Computed properties of CaYSeS (P4/mmm)

This crystal was built from CaYSe2 (P4/mmm; itself a constructed crystal) by making a 1 + 1 superlattice of Se and S (001) planes.

Method
Structure relaxed by r2SCAN in our DFT code. Relaxed separately: PBEsol (our DFT code) and the machine-learned potential MACE-MPA-0.

Computing times, on virtual CPUs of a shared Intel Xeon server
Method | k-points | One run
r2SCAN (our DFT code) | 9×9×6 | 74 s on 1 CPU
r2SCAN (GPAW) | 9×9×6 | not given
PBEsol (our DFT code) | 9×9×6 | 52 s on 1 CPU
rMS-RPBEl (VASP) | 9×9×6 | not given
r2SCAN+SOC (our DFT code) | 9×9×6 | 5.3 min on 1 CPU
HSE06 (our DFT code) | 9×9×6 | 1.7 min on 4 CPUs
MACE-MPA-0 | n/a | under 1 s on 1 CPU
One run is the wall time to compute the 4-atom cell from scratch, at fixed geometry with those k-points, plus any analysis of its bands, orbitals and charges, which differs between methods.

The formation energy's elemental references include the S8 molecule. The density of states is a broadened average over interpolated bands, and can be 20% or more from the value at the Fermi level itself.

Structure
{"space_group": "P4/mmm (No. 123)", "abc_angstrom": [4.025, 4.025, 5.723], "angles": [90, 90, 90], "sites": [["Ca", "1a", 0, 0, 0], ["S", "1b", 0, 0, 0.5], ["Se", "1c", 0.5, 0.5, 0], ["Y", "1d", 0.5, 0.5, 0.5]]}

Properties
Property | Method and value
Formation energy (eV/atom) | r2SCAN gives −2.248, PBEsol gives −2.043, MACE-MPA-0 gives −1.952
Volume per atom (Å³) | r2SCAN gives 23.18, PBEsol gives 22.34, MACE-MPA-0 gives 23.50
Bulk modulus (GPa) | MACE-MPA-0 gives 67
Density of states within 0.4 eV of E_F (states/eV per atom) | r2SCAN gives 0.30, PBEsol gives 0.30

It has no band gap in r2SCAN, and the states at the Fermi level are mainly Y d. It has none in HSE06 either.

Stability
At 0 K, MACE-MPA-0 finds no imaginary vibration in a supercell of 32 atoms.